Relaxed surfaces of PrBi3Se6 (P21/m)

Miller indices refer to the conventional cell with roughly a = 11.8 Å, b = 4.1 Å, c = 11.6 Å, beta = 90.5°. A slab's termination, or an adsorbate's site, needn't be the most stable one. Unless it was free, the lattice is the bulk crystal's, which may come from another functional.

A (100) slab (6 Bi, 2 Pr and 12 Se atoms), relaxed in r2SCAN+rVV10 with the first 7 atoms held:
20
Lattice="4.1762 0 0 0 11.5136 0 0 0 26.506" pbc="T T F"
Se 1.044 7.393 10.986
Se 3.132 0.798 11.763
Bi 3.132 5.28 12.245
Se 1.044 3.53 12.908
Se 3.132 9.444 13.647
Bi 1.044 11.337 14.295
Se 1.044 6.574 14.739
Se 3.132 8.117 7.663
Bi 1.044 6.488 8.456
Se 1.044 11.04 8.833
Se 3.132 4.224 9.654
Pr 1.044 2.049 10.25
Pr 3.132 9.716 10.328
Se 3.132 1.753 15.497
Bi 3.132 7.94 16.028
Bi 1.044 4.134 16.554
Se 1.044 10.146 16.799
Se 3.132 5.424 17.857
Bi 3.132 0.705 17.952
Se 1.044 2.377 18.845

A (10-1) slab (12 Bi, 4 Pr and 24 Se atoms), relaxed in r2SCAN+rVV10:
40
Lattice="4.1762 0 0 0 16.5228 0 0 0 32.8417" pbc="T T F"
Se 1.044 8.384 8.824
Se 3.132 12.861 8.888
Se 1.044 4.673 9.449
Pr 1.044 11.207 9.927
Bi 3.132 2.945 9.959
Bi 3.132 7.464 10.463
Se 1.044 0.543 10.819
Bi 3.132 14.778 11.201
Se 3.132 9.836 11.794
Se 1.044 13.139 12.211
Se 3.132 3.304 12.64
Se 1.044 6.686 12.94
Bi 1.044 1.365 13.447
Se 3.132 15.841 13.905
Bi 1.044 9.17 14.059
Pr 3.132 5.485 14.926
Se 3.132 11.917 14.929
Bi 1.044 13.818 15.108
Se 3.132 8.442 15.798
Se 3.132 2.697 15.894
Se 1.044 5.686 16.948
Se 1.044 16.463 17.043
Bi 3.132 11.087 17.734
Pr 1.044 2.898 17.916
Se 1.044 12.989 17.913
Bi 3.132 15.735 18.783
Se 1.044 9.064 18.937
Bi 3.132 7.017 19.395
Se 3.132 1.697 19.902
Se 1.044 5.079 20.202
Se 3.132 11.766 20.631
Se 1.044 15.07 21.048
Bi 1.044 10.127 21.641
Se 3.132 7.839 22.023
Bi 1.044 0.918 22.379
Bi 1.044 5.438 22.882
Pr 3.132 13.698 22.915
Se 3.132 3.71 23.392
Se 3.132 -0.001 24.017
Se 1.044 12.044 23.954

A (30-1) slab (18 Bi, 6 Pr and 36 Se atoms), relaxed in r2SCAN+rVV10 with the first 25 atoms held:
60
Lattice="4.1762 0 0 0 36.6231 0 0 0 28.386" pbc="T T F"
Bi 3.132 29.348 12.008
Pr 1.044 11.052 12.093
Se 1.044 26.947 12.093
Se 1.044 13.985 12.426
Se 3.132 16.939 12.64
Se 1.044 31.014 12.889
Se 1.044 5.724 13.033
Se 3.132 9.076 13.259
Se 3.132 20.408 13.403
Se 1.044 34.483 13.652
Se 3.132 0.815 13.866
Pr 3.132 3.748 14.199
Se 3.132 24.476 14.199
Bi 1.044 22.074 14.284
Bi 1.044 26.642 14.829
Se 3.132 28.643 14.839
Bi 3.132 33.036 14.839
Bi 1.044 7.475 15.127
Se 1.044 11.868 15.127
Bi 3.132 13.869 15.137
Bi 3.132 18.436 15.682
Pr 1.044 0.14 15.767
Se 1.044 16.035 15.766
Se 1.044 3.073 16.1
Se 3.132 6.027 16.314
Se 1.044 33.559 7.593
Bi 3.132 35.48 7.957
Se 1.044 1.032 8.454
Bi 3.132 3.557 8.585
Se 1.044 5.305 8.883
Se 1.044 16.422 9.271
Se 3.132 30.969 9.496
Se 1.044 8.834 9.977
Se 3.132 11.796 10.173
Bi 1.044 32.664 10.261
Pr 3.132 14.588 10.537
Se 3.132 35.143 10.624
Bi 3.132 7.4 11.111
Bi 1.044 0.692 11.179
Se 3.132 2.732 11.18
Bi 1.044 18.137 11.295
Se 1.044 22.757 11.434
Bi 3.132 24.658 11.547
Se 1.044 20.095 16.587
Se 1.044 31.343 16.719
Se 3.132 34.841 16.972
Se 1.044 23.6 17.252
Se 3.132 26.478 17.428
Se 3.132 9.4 17.518
Bi 1.044 11.148 17.778
Se 3.132 13.64 17.872
Pr 3.132 29.407 18.017
Bi 1.044 15.848 18.422
Se 3.132 17.771 18.512
Bi 3.132 22.349 18.556
Bi 1.044 33.035 18.807
Pr 1.044 25.853 19.355
Se 1.044 28.646 19.882
Se 3.132 31.747 20.076
Se 3.132 24.033 20.619

A (20-1) slab (12 Bi, 4 Pr and 24 Se atoms), relaxed in r2SCAN+rVV10 with the first 20 atoms held:
40
Lattice="4.1762 0 0 0 25.9724 0 0 0 25.6693" pbc="T T F"
Bi 3.132 7.49 10.885
Se 3.132 17.217 10.985
Se 1.044 14.262 11.191
Se 3.132 20.759 11.249
Pr 1.044 11.311 11.276
Se 3.132 3.141 11.506
Se 3.132 24.898 11.462
Bi 1.044 1.159 11.779
Bi 1.044 22.533 11.885
Se 3.132 9.52 12.709
Se 1.044 6.17 12.96
Bi 3.132 19.129 13.784
Bi 3.132 14.531 13.891
Se 1.044 12.548 14.164
Se 1.044 16.764 14.207
Pr 3.132 4.379 14.394
Se 1.044 20.903 14.42
Se 3.132 1.428 14.479
Se 1.044 24.445 14.685
Bi 1.044 8.2 14.785
Se 1.044 16.226 7.725
Bi 3.132 3.484 8.783
Se 1.044 5.254 8.793
Bi 3.132 24.707 8.808
Se 1.044 1.01 9.038
Se 1.044 22.794 8.983
Pr 3.132 14.588 9.236
Se 3.132 11.766 9.272
Bi 1.044 18.213 9.485
Se 1.044 8.77 9.558
Se 3.132 6.92 16.111
Bi 3.132 23.449 16.184
Pr 1.044 1.102 16.433
Se 1.044 3.924 16.397
Se 3.132 14.68 16.631
Se 3.132 18.869 16.686
Se 3.132 10.436 16.876
Bi 1.044 12.206 16.886
Bi 1.044 16.956 16.862
Se 3.132 25.436 17.945
